Relaxed structures from a DFT study of interstitial N in ZrO2 (P21/c)

They can include metastable forms and reference structures, such as a clean host or a free molecule. Learned potentials proposed many of the starting structures, and made any amorphous part.

A periodic cell (NO96Zr48, charge +2, net moment 1 μB), relaxed in r2SCAN:
145
Lattice="-4.2817 -10.4501 -5.2588 4.2817 -10.4501 5.2588 -11.1779 5.2251 5.2588" pbc="T T T"
Zr -3.375 -10.222 -3.729
O -4.965 -9.108 -2.764
O -4.458 -11.798 -2.521
O -4.476 -6.568 -2.518
O -2.648 -14.838 -1.782
O -7.784 -9.603 -1.828
O -2.637 -9.574 -1.824
O -2.606 -4.239 -1.838
Zr -6.051 -10.669 -1.516
Zr -6.091 -5.484 -1.541
Zr -3.81 -13.281 -1.086
Zr -8.973 -8.082 -1.123
Zr -3.817 -8.048 -1.102
O -2.059 -17.51 -0.891
O -7.232 -12.179 -0.799
O -2.075 -12.201 -0.824
O -12.391 -6.979 -0.819
O -7.239 -6.998 -0.838
O -2.094 -6.94 -0.803
O -0.205 -19.64 -0.134
O -5.393 -14.41 -0.105
O -0.242 -14.398 -0.114
O -10.553 -9.183 -0.117
O -5.378 -9.18 -0.115
O -0.239 -9.192 -0.111
O -10.576 -3.959 -0.105
O -5.43 -4.001 -0.122
O -0.268 -3.941 -0.109
O -4.897 -11.714 0.113
O -10.066 -6.497 0.113
O -4.916 -6.505 0.111
O -3.049 -3.48 0.742
O -3.088 -13.904 0.84
O -8.216 -8.724 0.802
O -3.042 -8.71 0.814
O -13.378 -3.462 0.833
O -8.251 -3.498 0.812
Zr -1.34 -18.068 1.104
Zr -6.473 -12.826 1.107
Zr -1.356 -12.849 1.094
Zr -11.632 -7.623 1.102
Zr -6.494 -7.622 1.101
Zr -1.33 -7.616 1.111
Zr -11.639 -2.39 1.124
Zr -6.54 -2.401 1.128
Zr -1.314 -2.441 1.178
Zr -4.265 -15.444 1.545
Zr 0.898 -15.446 1.519
Zr 0.879 -10.295 1.472
Zr -9.398 -10.231 1.521
Zr -4.244 -10.221 1.521
Zr -9.416 -5.015 1.53
Zr -4.257 -5.015 1.517
Zr 0.91 -5.016 1.537
Zr -4.214 0.197 1.49
O -2.5 -16.501 1.766
O -7.677 -11.33 1.824
O -2.492 -11.291 1.802
O -12.836 -6.095 1.796
O -7.68 -6.103 1.813
O -2.525 -6.092 1.813
O -7.699 -0.886 1.829
O -2.526 -0.947 1.861
O -5.844 -14.325 2.527
O -0.707 -14.345 2.517
O -10.986 -9.12 2.516
O -5.82 -9.099 2.512
O -0.538 -9.095 2.542
O -10.987 -3.882 2.525
O -5.83 -3.882 2.504
O -0.68 -3.867 2.533
O -5.834 1.32 2.507
O -5.348 -17.029 2.742
O -10.503 -11.809 2.734
O -5.34 -11.783 2.742
O -0.19 -11.81 2.747
O -10.516 -6.578 2.741
O -5.34 -6.56 2.735
O -5.353 -1.341 2.744
O -0.221 -6.531 2.76
O -10.517 -1.348 2.764
O -8.647 -9.568 3.435
O -3.487 -9.561 3.441
O -3.5 -4.32 3.415
O -8.683 -14.826 3.451
O -3.526 -14.821 3.451
O -8.665 -4.351 3.465
O -8.658 0.839 3.46
Zr -6.923 -15.898 3.744
Zr -12.071 -10.67 3.725
Zr -6.912 -10.658 3.725
Zr -1.8 -10.681 3.744
O 1.642 -9.776 3.731
Zr -12.088 -5.441 3.714
Zr -6.923 -5.433 3.724
Zr -1.813 -5.422 3.74
Zr -12.092 -0.209 3.735
Zr -6.908 -0.227 3.732
Zr 0.313 -13.361 4.144
Zr -9.836 -8.068 4.143
Zr -4.688 -8.046 4.149
Zr -4.688 -2.804 4.143
Zr -4.712 -13.286 4.159
Zr -9.797 -13.242 4.166
Zr 0.385 -7.918 4.224
Zr -9.848 -2.832 4.168
Zr -9.802 2.34 4.165
O -2.989 -12.196 4.427
O -2.955 -6.964 4.447
O -8.1 -12.174 4.456
O 1.975 -11.835 4.475
O -8.124 -6.943 4.458
O -8.115 -1.76 4.46
N 1.339 -10.646 4.728
O -6.266 -9.171 5.138
O -1.117 -9.193 5.137
O -6.25 -3.944 5.133
O -11.004 3.924 5.321
O -0.725 -11.798 5.393
O -10.948 -11.703 5.362
O -5.789 -11.714 5.382
O -10.932 -6.49 5.369
O -5.78 -6.484 5.354
O -0.642 -6.489 5.371
O -10.937 -1.267 5.39
O -5.781 -1.265 5.368
O -9.086 -8.711 6.056
O -3.949 -8.709 6.087
O -3.914 -3.478 6.059
O -9.106 1.744 6.091
O 1.139 -8.563 6.163
O -9.101 -3.511 6.174
Zr -7.355 -7.632 6.331
Zr -7.361 -2.384 6.348
Zr -2.217 -7.649 6.381
Zr -5.049 -4.997 6.725
Zr -5.133 -10.237 6.786
O -8.562 -11.312 7.088
O -3.361 -6.086 7.056
O -8.539 -0.855 7.058
O -8.512 -6.097 7.153
O -6.7 -9.105 7.775
O -6.676 -3.897 7.753
O -6.117 -6.606 7.967
Zr -7.477 -5.419 8.9

A periodic cell (NO96Zr48, charge +1), relaxed in r2SCAN:
145
Lattice="-4.2817 -10.4501 -5.2588 4.2817 -10.4501 5.2588 -11.1779 5.2251 5.2588" pbc="T T T"
Zr -3.372 -10.218 -3.737
O -4.97 -9.12 -2.769
O -4.459 -11.801 -2.513
O -4.476 -6.576 -2.522
O -2.646 -14.834 -1.787
O -7.764 -9.601 -1.847
O -2.636 -9.575 -1.821
O -2.616 -4.265 -1.839
Zr -6.048 -10.688 -1.509
Zr -6.086 -5.48 -1.544
Zr -3.813 -13.283 -1.094
Zr -8.963 -8.094 -1.138
Zr -3.82 -8.054 -1.106
O -2.05 -17.506 -0.895
O -7.25 -12.174 -0.77
O -2.08 -12.198 -0.829
O -12.396 -6.965 -0.815
O -7.238 -6.996 -0.842
O -2.098 -6.943 -0.812
O -0.157 -19.575 -0.123
O -5.395 -14.414 -0.112
O -0.242 -14.39 -0.123
O -10.548 -9.181 -0.129
O -5.382 -9.185 -0.117
O -0.24 -9.188 -0.12
O -10.559 -3.956 -0.109
O -5.44 -3.994 -0.119
O -0.262 -3.938 -0.12
O -4.906 -11.723 0.118
O -10.061 -6.496 0.108
O -4.918 -6.504 0.11
O -3.054 -3.514 0.745
O -3.089 -13.91 0.833
O -8.209 -8.732 0.79
O -3.053 -8.709 0.81
O -13.349 -3.469 0.833
O -8.238 -3.49 0.817
Zr -1.328 -18.067 1.096
Zr -6.487 -12.837 1.114
Zr -1.357 -12.848 1.087
Zr -11.634 -7.618 1.095
Zr -6.494 -7.622 1.098
Zr -1.333 -7.616 1.104
Zr -11.629 -2.386 1.122
Zr -6.519 -2.391 1.12
Zr -1.316 -2.447 1.154
Zr -4.261 -15.451 1.534
Zr 0.903 -15.441 1.515
Zr 0.878 -10.293 1.491
Zr -9.399 -10.231 1.518
Zr -4.249 -10.223 1.52
Zr -9.41 -5.011 1.526
Zr -4.257 -5.012 1.519
Zr 0.915 -5.012 1.528
Zr -4.161 0.182 1.455
O -2.497 -16.501 1.764
O -7.683 -11.336 1.834
O -2.512 -11.298 1.793
O -12.828 -6.091 1.799
O -7.678 -6.104 1.81
O -2.529 -6.104 1.819
O -7.696 -0.883 1.824
O -2.555 -1.027 1.917
O -0.709 -14.353 2.506
O -5.836 -14.332 2.522
O -10.983 -9.114 2.507
O -5.826 -9.099 2.511
O -0.598 -9.089 2.515
O -10.977 -3.88 2.522
O -5.83 -3.884 2.508
O -0.676 -3.876 2.521
O -5.814 1.314 2.49
O -5.343 -17.033 2.735
O -10.497 -11.795 2.734
O -5.345 -11.787 2.746
O -0.224 -11.821 2.724
O -10.508 -6.574 2.738
O -5.345 -6.565 2.742
O -5.351 -1.349 2.735
O -0.21 -6.542 2.752
O -10.512 -1.344 2.763
O -8.656 -14.806 3.448
O -3.522 -14.821 3.448
O -8.646 -9.564 3.433
O -3.496 -9.565 3.439
O -3.495 -4.322 3.42
O -8.662 -4.354 3.466
O -8.654 0.865 3.454
O 1.538 -9.808 3.647
Zr -6.916 -15.9 3.738
Zr -12.069 -10.666 3.724
Zr -6.91 -10.655 3.731
Zr -1.789 -10.674 3.729
Zr -12.082 -5.439 3.715
Zr -6.922 -5.436 3.73
Zr -1.802 -5.435 3.736
Zr -12.094 -0.209 3.73
Zr -6.908 -0.223 3.719
Zr 0.318 -13.352 4.136
Zr -9.831 -8.061 4.142
Zr -4.691 -2.814 4.149
Zr -4.701 -13.284 4.159
Zr -9.79 -13.241 4.156
Zr -4.689 -8.049 4.154
Zr 0.405 -7.962 4.196
Zr -9.844 -2.831 4.17
Zr -9.826 2.375 4.155
O -2.976 -12.194 4.428
O 1.974 -11.999 4.425
O -2.957 -6.964 4.448
O -8.091 -12.162 4.464
O -8.114 -6.95 4.451
O -8.112 -1.754 4.453
N 1.742 -10.64 4.877
O -6.264 -9.169 5.143
O -1.104 -9.197 5.12
O -6.26 -3.948 5.141
O -0.689 -11.773 5.368
O -10.94 -11.685 5.36
O -5.775 -11.711 5.382
O -10.935 -6.488 5.364
O -5.78 -6.487 5.369
O -0.634 -6.497 5.361
O -10.941 -1.26 5.383
O -5.783 -1.265 5.366
O -11.001 3.952 5.361
O -9.089 -8.702 6.061
O -3.938 -8.716 6.078
O 1.147 -8.558 6.147
O -3.926 -3.494 6.068
O -9.109 1.755 6.089
O -9.117 -3.485 6.17
Zr -2.205 -7.65 6.375
Zr -7.36 -7.608 6.358
Zr -7.361 -2.387 6.355
Zr -5.131 -10.227 6.788
Zr -5.083 -5.007 6.763
O -8.555 -11.31 7.082
O -8.523 -6.073 7.106
O -3.375 -6.105 7.069
O -8.532 -0.846 7.053
O -6.703 -9.103 7.772
O -6.684 -3.877 7.768
O -6.17 -6.587 8
Zr -7.619 -5.367 8.971

A periodic cell (NO96Zr48, charge -1), relaxed in r2SCAN:
145
Lattice="-4.2817 -10.4501 -5.2588 4.2817 -10.4501 5.2588 -11.1779 5.2251 5.2588" pbc="T T T"
Zr -3.385 -10.231 -3.726
O -4.962 -9.104 -2.735
O -4.483 -11.795 -2.51
O -4.472 -6.566 -2.523
O -2.624 -14.797 -1.817
O -7.789 -9.579 -1.79
O -2.635 -9.576 -1.811
O -2.622 -4.328 -1.832
Zr -6.054 -10.665 -1.514
Zr -6.053 -5.447 -1.532
Zr -3.823 -13.29 -1.106
Zr -8.972 -8.052 -1.094
Zr -3.818 -8.051 -1.1
O -2.088 -17.393 -0.799
O -7.231 -12.195 -0.818
O -2.113 -12.188 -0.821
O -12.399 -6.964 -0.822
O -7.237 -6.97 -0.813
O -2.089 -6.957 -0.823
O -0.243 -19.625 -0.104
O -5.4 -14.411 -0.116
O -0.225 -14.393 -0.125
O -10.544 -9.183 -0.121
O -5.4 -9.174 -0.102
O -0.232 -9.177 -0.128
O -10.549 -3.969 -0.118
O -5.385 -3.955 -0.129
O -0.249 -3.948 -0.111
O -4.912 -11.715 0.118
O -10.07 -6.497 0.11
O -4.912 -6.491 0.101
O -3.073 -13.949 0.806
O -3.063 -8.711 0.811
O -13.38 -3.494 0.818
O -8.203 -3.492 0.753
O -3.061 -3.49 0.82
O -8.238 -8.687 0.857
Zr -1.331 -18.063 1.103
Zr -6.485 -12.843 1.104
Zr -1.351 -12.844 1.105
Zr -11.643 -7.618 1.101
Zr -6.499 -7.606 1.125
Zr -1.328 -7.62 1.094
Zr -11.65 -2.399 1.105
Zr -6.495 -2.387 1.097
Zr -1.34 -2.39 1.117
Zr -4.257 -15.46 1.526
Zr 0.908 -15.443 1.507
Zr -9.409 -10.243 1.534
Zr -4.26 -10.222 1.533
Zr 0.91 -10.249 1.539
Zr -9.412 -4.974 1.511
Zr -4.245 -5.013 1.517
Zr 0.904 -5.004 1.526
Zr -4.252 0.222 1.535
O -2.526 -16.554 1.818
O -7.661 -11.315 1.792
O -2.537 -11.326 1.815
O -12.842 -6.109 1.817
O -2.508 -6.095 1.803
O -7.665 -6.039 1.769
O -7.68 -0.892 1.826
O -2.529 -0.872 1.838
O -5.828 -14.332 2.514
O -0.671 -14.335 2.501
O -10.997 -9.1 2.495
O -5.84 -9.11 2.525
O -0.666 -9.113 2.503
O -11.001 -3.884 2.51
O -5.805 -3.861 2.498
O -0.673 -3.887 2.518
O -5.822 1.347 2.512
O -5.345 -17.022 2.749
O -10.521 -11.821 2.734
O -5.353 -11.79 2.746
O -10.504 -6.555 2.735
O -5.305 -6.559 2.707
O -0.195 -6.576 2.747
O -10.507 -1.343 2.747
O -0.217 -11.797 2.766
O -5.347 -1.336 2.755
O -8.59 -4.179 3.313
O -8.66 -14.812 3.447
O -3.493 -14.797 3.429
O -3.499 -9.559 3.435
O 1.664 -9.543 3.447
O -3.498 -4.356 3.447
O -8.642 0.89 3.437
O -8.758 -9.744 3.478
Zr -6.928 -15.905 3.731
Zr -12.063 -10.659 3.73
Zr -6.945 -10.684 3.743
Zr -1.778 -10.662 3.733
Zr -12.085 -5.454 3.738
Zr -1.777 -5.455 3.732
Zr -6.915 -5.417 3.684
Zr -12.073 -0.203 3.725
Zr -6.925 -0.22 3.738
O -7.642 -7.517 4.009
Zr -4.691 -13.281 4.147
Zr -9.837 -2.832 4.145
Zr -9.853 2.389 4.139
Zr -9.848 -13.295 4.152
Zr 0.467 -13.278 4.16
Zr -4.713 -8.057 4.159
Zr 0.473 -8.052 4.158
Zr -9.79 -8.034 4.158
Zr -4.681 -2.83 4.154
O -8.096 -12.24 4.43
O -2.963 -12.173 4.436
O -2.956 -6.975 4.433
O 2.165 -12.161 4.512
O -8.134 -1.691 4.482
N -8.41 -6.471 4.733
O -1.102 -9.179 5.139
O -6.249 -3.947 5.136
O -6.197 -9.266 5.179
O -5.787 -11.759 5.383
O -10.929 -11.713 5.368
O -0.64 -11.714 5.389
O -11.009 -6.491 5.399
O -5.736 -6.485 5.363
O -0.631 -6.493 5.376
O -10.942 -1.259 5.378
O -5.783 -1.276 5.377
O -10.937 3.955 5.375
O -9.045 -8.745 6.028
O -9.063 -3.544 6.042
O -3.918 -8.719 6.075
O 1.22 -8.711 6.085
O -3.932 -3.48 6.081
O -9.09 1.728 6.062
Zr -7.371 -7.564 6.281
Zr -2.212 -7.624 6.356
Zr -7.363 -2.4 6.359
Zr -5.132 -10.235 6.793
Zr -5.122 -5.004 6.78
O -8.55 -11.326 7.065
O -3.383 -6.093 7.065
O -8.564 -0.897 7.089
O -8.627 -6.185 7.236
O -6.701 -9.108 7.789
O -6.706 -3.897 7.77
O -6.219 -6.562 7.986
Zr -7.8 -5.463 9.006

A periodic cell (NO192Zr96, charge +2, net moment 1 μB), relaxed in r2SCAN:
289
Lattice="12.0494 0 -10.5175 -14.5882 -5.2251 -5.2588 -8.5635 10.4501 -10.5175" pbc="T T T"
Zr -10.21 5.433 -24.766
O -6.619 6.564 -23.782
O -11.299 3.882 -23.545
O -4.28 6.124 -22.874
O -9.451 6.091 -22.845
Zr -12.873 5.008 -22.566
Zr -7.721 5.002 -22.563
Zr -5.484 7.626 -22.14
O -8.898 3.471 -21.865
O -7.064 1.264 -21.15
O -7.058 6.495 -21.155
O -1.907 6.486 -21.145
O -11.736 3.963 -20.92
O -6.579 3.956 -20.921
O -1.424 9.177 -20.919
O -4.734 1.735 -20.219
O -9.903 1.772 -20.204
O -9.891 6.979 -20.212
O -4.732 6.957 -20.223
O 0.419 6.962 -20.211
Zr -13.319 2.843 -19.931
Zr -8.152 2.832 -19.933
Zr -3.007 2.83 -19.925
Zr -3.01 8.057 -19.925
Zr 2.149 8.058 -19.923
Zr -5.922 0.22 -19.509
Zr -11.063 5.441 -19.517
Zr -5.916 5.442 -19.51
Zr -0.781 5.443 -19.511
Zr -16.234 5.456 -19.517
O -4.187 4.349 -19.218
O -14.519 4.363 -19.206
O -9.33 4.36 -19.233
O 0.962 9.574 -19.219
O -7.491 1.348 -18.518
O -2.336 1.344 -18.52
O -12.642 6.576 -18.522
O -7.493 6.566 -18.522
O -2.35 6.571 -18.517
O 2.808 6.579 -18.513
O -7.018 -1.351 -18.296
O -17.327 3.889 -18.29
O -12.183 3.897 -18.289
O -7.009 3.877 -18.289
O -1.861 3.883 -18.288
O -1.866 9.112 -18.289
O -10.329 0.87 -17.582
O -5.169 0.87 -17.59
O -0.006 0.882 -17.59
O -10.315 6.069 -17.587
O -5.17 6.098 -17.588
O -0.033 6.11 -17.59
O 5.12 6.061 -17.557
O -15.451 6.224 -17.621
Zr -8.587 -0.21 -17.308
Zr -3.442 -0.22 -17.304
Zr -18.944 4.956 -17.307
Zr -13.757 5.019 -17.308
Zr -8.57 4.993 -17.303
Zr -3.44 5.009 -17.3
Zr 1.676 5.041 -17.305
Zr -11.507 2.407 -16.88
Zr -6.349 2.389 -16.876
Zr -1.206 2.401 -16.876
Zr -11.465 7.562 -16.876
Zr -6.354 7.614 -16.88
Zr -1.214 7.634 -16.875
Zr 3.951 7.621 -16.872
O -4.63 -1.742 -16.598
O -14.955 3.531 -16.583
O -9.77 3.483 -16.597
O -4.625 3.487 -16.589
O 0.538 3.48 -16.593
O -4.628 8.712 -16.59
O 0.519 8.726 -16.585
O -2.8 -3.969 -15.896
O -13.089 1.286 -15.894
O -7.933 1.268 -15.89
O -2.779 1.269 -15.895
O 2.369 1.255 -15.9
O -13.116 6.516 -15.891
O -7.935 6.491 -15.89
O -2.782 6.501 -15.886
O 2.365 6.501 -15.883
O -7.449 -1.266 -15.665
O -2.308 -1.272 -15.665
O -17.768 3.946 -15.656
O -12.607 3.972 -15.665
O -7.447 3.954 -15.655
O -2.296 3.962 -15.662
O 2.847 3.972 -15.667
O -7.46 9.179 -15.659
O -2.303 9.194 -15.66
O -5.608 -3.489 -14.969
O -0.484 -3.491 -14.962
O -15.907 1.744 -14.964
O -5.604 1.734 -14.956
O -0.463 1.746 -14.951
O -10.761 1.752 -14.962
O -15.893 6.965 -15.036
O -10.763 6.951 -14.961
O -5.607 6.958 -14.956
O -0.455 6.974 -14.959
O 4.62 1.89 -14.864
Zr -9.029 -2.395 -14.688
Zr -3.88 -2.396 -14.675
Zr -19.337 2.823 -14.663
Zr -14.182 2.838 -14.677
Zr -9.021 2.825 -14.675
Zr -3.877 2.835 -14.676
Zr 1.256 2.823 -14.654
Zr 6.422 2.836 -14.664
Zr -9.02 8.05 -14.671
Zr -3.877 8.053 -14.676
Zr 1.228 -2.398 -14.639
Zr -11.943 0.23 -14.263
Zr 3.547 0.198 -14.282
Zr -6.792 0.217 -14.247
Zr -1.654 0.218 -14.25
Zr -17.095 5.434 -14.244
Zr -11.932 5.422 -14.238
Zr -6.79 5.441 -14.244
Zr -1.64 5.454 -14.248
Zr 3.52 5.47 -14.236
O -10.212 -0.867 -13.982
O -5.067 -0.877 -13.955
O 0.075 -0.868 -13.961
O -10.212 4.346 -13.958
O -5.066 4.345 -13.95
O -20.515 4.356 -13.97
O -15.368 4.354 -13.954
O 0.092 4.36 -13.967
O 5.283 4.416 -14.01
O -5.082 9.56 -13.963
O -3.213 -3.88 -13.264
O -8.369 1.341 -13.259
O -3.22 1.349 -13.266
O 1.942 1.336 -13.276
O 7.081 1.333 -13.285
O -13.519 1.353 -13.263
O -8.375 6.561 -13.259
O -3.223 6.571 -13.255
O 1.94 6.586 -13.259
O -13.521 6.567 -13.249
O -13.03 -1.336 -13.04
O -7.892 -1.347 -13.035
O -2.736 -1.342 -13.037
O 2.412 -1.341 -13.026
O -18.185 3.879 -13.033
O -13.04 3.885 -13.027
O -7.888 3.867 -13.017
O -2.734 3.889 -13.035
O 2.421 3.885 -13.043
O -7.901 9.097 -13.032
O -6.032 -4.338 -12.344
O 4.266 0.846 -12.342
O -16.344 0.873 -12.332
O -11.193 0.876 -12.337
O -6.049 0.875 -12.308
O -0.894 0.876 -12.326
O 9.407 0.866 -12.346
O -11.197 6.085 -12.323
O -6.054 6.083 -12.314
O -0.882 6.116 -12.334
Zr -14.602 -0.202 -12.054
Zr -9.475 -0.221 -12.068
Zr -4.306 -0.21 -12.048
Zr 0.85 -0.208 -12.046
Zr 5.994 -0.23 -12.031
Zr -14.626 4.993 -12.03
Zr -9.462 4.997 -12.034
Zr -4.314 5.008 -12.041
Zr 0.849 5.018 -12.05
Zr -7.225 -2.841 -11.64
Zr -2.061 -2.828 -11.63
Zr -17.537 2.388 -11.616
Zr -12.373 2.396 -11.616
Zr -7.237 2.389 -11.609
Zr -2.065 2.411 -11.638
Zr 3.093 2.384 -11.648
Zr 8.23 2.396 -11.623
Zr -12.368 7.612 -11.597
Zr -7.246 7.604 -11.614
Zr -2.079 7.621 -11.619
O 4.826 3.473 -11.368
O -10.649 -1.744 -11.339
O -5.512 -1.714 -11.315
O -0.333 -1.744 -11.345
O 4.809 -1.738 -11.314
O -15.811 3.49 -11.327
O -10.637 3.475 -11.321
O -5.506 3.47 -11.313
O -0.335 3.501 -11.344
O -10.65 8.708 -11.33
O -5.51 8.678 -11.331
O -8.804 -3.946 -10.632
O -3.65 -3.948 -10.637
O -8.797 1.248 -10.628
O -13.945 1.272 -10.631
O -3.634 1.281 -10.64
O 1.508 1.279 -10.642
O 6.657 1.267 -10.64
O -8.811 6.48 -10.625
O -3.651 6.493 -10.628
O -13.466 -1.263 -10.406
O -8.322 -1.272 -10.405
O -3.166 -1.258 -10.42
O 1.988 -1.264 -10.401
O -13.477 3.949 -10.399
O -8.318 3.942 -10.38
O -3.17 3.964 -10.409
O 1.997 3.971 -10.416
O -8.326 9.172 -10.402
O -11.645 -3.485 -9.7
O -6.468 -3.49 -9.726
O -11.61 1.731 -9.695
O 3.833 1.739 -9.717
O -1.303 1.767 -9.71
O -6.493 6.969 -9.68
O -6.482 1.705 -9.6
Zr -15.04 -2.385 -9.407
Zr -9.932 -2.403 -9.431
Zr -4.737 -2.41 -9.448
Zr 0.423 -2.404 -9.423
Zr -9.896 2.83 -9.401
Zr -4.747 2.847 -9.427
Zr 0.434 2.852 -9.428
Zr -2.43 0.232 -9.055
Zr -7.686 0.15 -9.046
Zr -12.818 0.224 -8.994
Zr 2.643 0.225 -8.996
Zr 7.796 0.219 -8.996
Zr -7.665 5.449 -8.983
Zr -2.499 5.448 -8.995
O -16.238 -0.872 -8.711
O -11.067 -0.855 -8.709
O 4.368 -0.874 -8.699
O -0.739 -0.848 -8.732
O -11.091 4.353 -8.707
O -5.924 4.366 -8.714
O -0.769 4.36 -8.71
O -5.899 -0.878 -8.619
O -9.283 -3.902 -8.001
O -9.104 1.345 -7.976
O -4.062 1.33 -8.02
O 6.219 1.343 -8.011
O 1.064 1.353 -8.008
O -4.091 6.558 -7.995
O -8.758 -1.365 -7.769
O -3.499 -1.375 -7.81
O -13.91 -1.345 -7.779
O 1.55 -1.346 -7.768
O -8.785 3.908 -7.759
O -3.601 3.868 -7.783
O -12.088 -4.371 -7.07
O -1.782 0.851 -7.073
O 3.391 0.881 -7.074
Zr -4.862 -0.196 -6.874
Zr -10.367 -0.233 -6.772
Zr -0.023 -0.221 -6.785
Zr 5.115 -0.218 -6.789
O -6.922 0.675 -6.784
Zr -5.179 5.004 -6.792
Zr -8.258 -2.915 -6.373
Zr -13.273 -2.843 -6.365
Zr -2.902 2.432 -6.351
Zr 2.197 2.395 -6.374
Zr -8.185 2.533 -6.291
O -11.55 -1.751 -6.089
O -1.214 -1.748 -6.081
O -6.345 3.388 -6.145
O -1.194 3.49 -6.079
O -6.591 -1.385 -6.04
N -7.225 -0.195 -5.786
O -9.713 -4.001 -5.375
O -4.486 1.255 -5.392
O 0.626 1.268 -5.381
O -4.107 -1.305 -5.196
O -4.051 3.958 -5.157
O -9.289 -1.349 -5.121
O -2.19 1.751 -4.435
Zr -5.593 -2.449 -4.079
Zr -3.371 0.225 -3.726
Zr 1.758 0.214 -3.734
O -1.665 -0.886 -3.457
O -6.813 -0.954 -3.396
O 0.183 1.34 -2.75
O -4.462 -1.357 -2.521
Zr -0.906 -0.226 -1.526
